Relaxed structures from a DFT study of NH3 adsorbed on Si0.5Ge0.5(100), with OH on each dimer's Si and H on its Ge, on alternate sides of the row

They can include metastable forms and reference structures, such as a clean host or a free molecule. Learned potentials proposed many of the starting structures, and made any amorphous part.

A slab (Ge28H27NO4Si28), relaxed in r2SCAN+rVV10 with the first 32 atoms held:
88
Lattice="11.0667 0 0 0 11.0667 0 0 0 28" pbc="T T F"
H 3.598 0.842 5.015
H 9.121 0.841 5.006
H 4.704 1.916 5.021
H 10.257 1.954 5.036
H 0.807 3.582 5.037
H 6.372 3.599 5.017
H 1.93 4.685 5.029
H 7.483 4.721 5.046
H 9.133 6.326 5.044
H 3.584 6.371 5
H 4.724 7.489 5.036
H 10.237 7.505 5.044
H 0.831 9.102 5.049
H 6.342 9.119 5.042
H 1.928 10.234 5.017
H 7.467 10.225 5.018
Ge 2.767 0 5.959
Ge 8.3 0 5.959
Si 0 2.767 5.959
Ge 5.533 2.767 5.959
Ge 2.767 5.533 5.959
Si 8.3 5.533 5.959
Si 0 8.3 5.959
Si 5.533 8.3 5.959
Si 1.383 1.383 7.343
Ge 6.917 1.383 7.343
Si 4.15 4.15 7.343
Ge 9.683 4.15 7.343
Si 1.383 6.917 7.343
Si 6.917 6.917 7.343
Ge 4.15 9.683 7.343
Ge 9.683 9.683 7.343
Si 2.721 2.809 8.674
Si 0.047 5.517 8.702
Ge 5.539 5.529 8.721
Ge 2.755 8.275 8.742
Si 8.257 8.305 8.689
Si 5.547 11.051 8.714
Ge 0.001 0.042 8.761
Ge 8.334 2.737 8.788
Ge 4.115 1.388 9.987
Ge 9.664 6.904 9.99
Si 1.361 4.131 10.131
Si 6.94 4.161 10.066
Si 1.397 9.697 10.06
Si 9.719 1.395 10.227
Ge 4.167 6.915 10.216
Ge 6.906 9.672 10.165
Ge 5.533 2.777 11.373
Si 8.293 5.536 11.366
Ge 11.052 8.326 11.375
Si 2.773 11.052 11.359
Si 0.03 2.769 11.575
Ge 2.72 5.499 11.605
Si 5.542 8.305 11.629
Ge 8.342 11.059 11.633
Si 1.446 1.286 12.808
Si 6.993 6.845 12.831
Si 4.085 9.759 12.835
Ge 6.836 1.436 12.934
Ge 4.205 4.083 12.947
Ge 9.651 4.244 12.872
Ge 1.284 6.979 12.932
Si 9.763 9.604 12.925
Si 5.015 0.426 14.109
Ge 3.264 2.154 14.124
Si 6.043 5.092 14.098
Ge 8.803 7.761 14.131
Ge 2.259 8.881 14.115
Si 0.488 10.601 14.078
Ge 7.771 3.337 14.154
Si 10.555 6.036 14.195
H 2.833 2.468 15.576
H 8.149 2.994 15.608
O 5.535 5.566 15.619
H 8.348 8.142 15.552
H 2.663 8.544 15.564
O 5.388 10.955 15.636
O 0.015 11.057 15.604
O 10.931 5.629 15.724
H 3.225 5.696 15.927
H 0.844 5.583 15.97
H 6.03 0.411 16.124
H 0.614 0.577 16.074
H 6.131 6.157 16.09
N 2.43 5.462 16.515
H 2.585 4.506 16.817
H 2.507 6.049 17.339

A slab (Ge28H27NO4Si28), relaxed in r2SCAN+rVV10 with the first 32 atoms held:
88
Lattice="11.0667 0 0 0 11.0667 0 0 0 28" pbc="T T F"
H 3.598 0.842 5.015
H 9.121 0.841 5.006
H 4.704 1.916 5.021
H 10.257 1.954 5.036
H 0.807 3.582 5.037
H 6.372 3.599 5.017
H 1.93 4.685 5.029
H 7.483 4.721 5.046
H 9.133 6.326 5.044
H 3.584 6.371 5
H 4.724 7.489 5.036
H 10.237 7.505 5.044
H 0.831 9.102 5.049
H 6.342 9.119 5.042
H 1.928 10.234 5.017
H 7.467 10.225 5.018
Ge 2.767 0 5.959
Ge 8.3 0 5.959
Si 0 2.767 5.959
Ge 5.533 2.767 5.959
Ge 2.767 5.533 5.959
Si 8.3 5.533 5.959
Si 0 8.3 5.959
Si 5.533 8.3 5.959
Si 1.383 1.383 7.343
Ge 6.917 1.383 7.343
Si 4.15 4.15 7.343
Ge 9.683 4.15 7.343
Si 1.383 6.917 7.343
Si 6.917 6.917 7.343
Ge 4.15 9.683 7.343
Ge 9.683 9.683 7.343
Si 2.721 2.81 8.674
Si 0.047 5.518 8.703
Ge 5.538 5.529 8.721
Ge 2.755 8.275 8.742
Si 8.258 8.304 8.688
Si 5.547 11.051 8.714
Ge 0.002 0.041 8.761
Ge 8.333 2.737 8.788
Ge 4.115 1.389 9.985
Ge 9.663 6.904 9.992
Si 1.363 4.132 10.131
Si 6.938 4.161 10.066
Si 1.397 9.695 10.061
Si 9.72 1.395 10.225
Ge 4.165 6.914 10.217
Ge 6.905 9.671 10.163
Ge 5.532 2.777 11.374
Si 8.289 5.537 11.366
Ge 11.053 8.323 11.379
Si 2.772 11.054 11.356
Si 0.031 2.771 11.572
Ge 2.72 5.499 11.611
Si 5.541 8.302 11.628
Ge 8.342 11.058 11.629
Si 1.446 1.288 12.805
Si 6.989 6.844 12.834
Si 4.086 9.759 12.829
Ge 6.838 1.434 12.93
Ge 9.652 4.245 12.867
Ge 1.28 6.975 12.943
Si 9.761 9.604 12.923
Ge 4.208 4.085 12.952
Si 5.018 0.423 14.105
Ge 3.267 2.149 14.122
Ge 7.777 3.332 14.149
Si 6.05 5.086 14.107
Ge 8.797 7.766 14.13
Ge 2.256 8.889 14.109
Si 0.484 10.607 14.075
Si 10.54 6.036 14.201
H 2.835 2.456 15.576
H 8.156 2.989 15.602
O 5.562 5.538 15.637
H 8.343 8.148 15.55
H 2.666 8.569 15.561
O 5.388 10.945 15.63
O 0.012 11.062 15.6
O 10.892 5.629 15.735
H 0.805 5.566 15.983
H 6.028 0.398 16.124
H 0.597 0.603 16.062
H 2.915 4.678 16.105
H 6.191 6.068 16.136
H 2.958 6.294 16.067
N 2.417 5.507 16.411
H 2.489 5.531 17.422
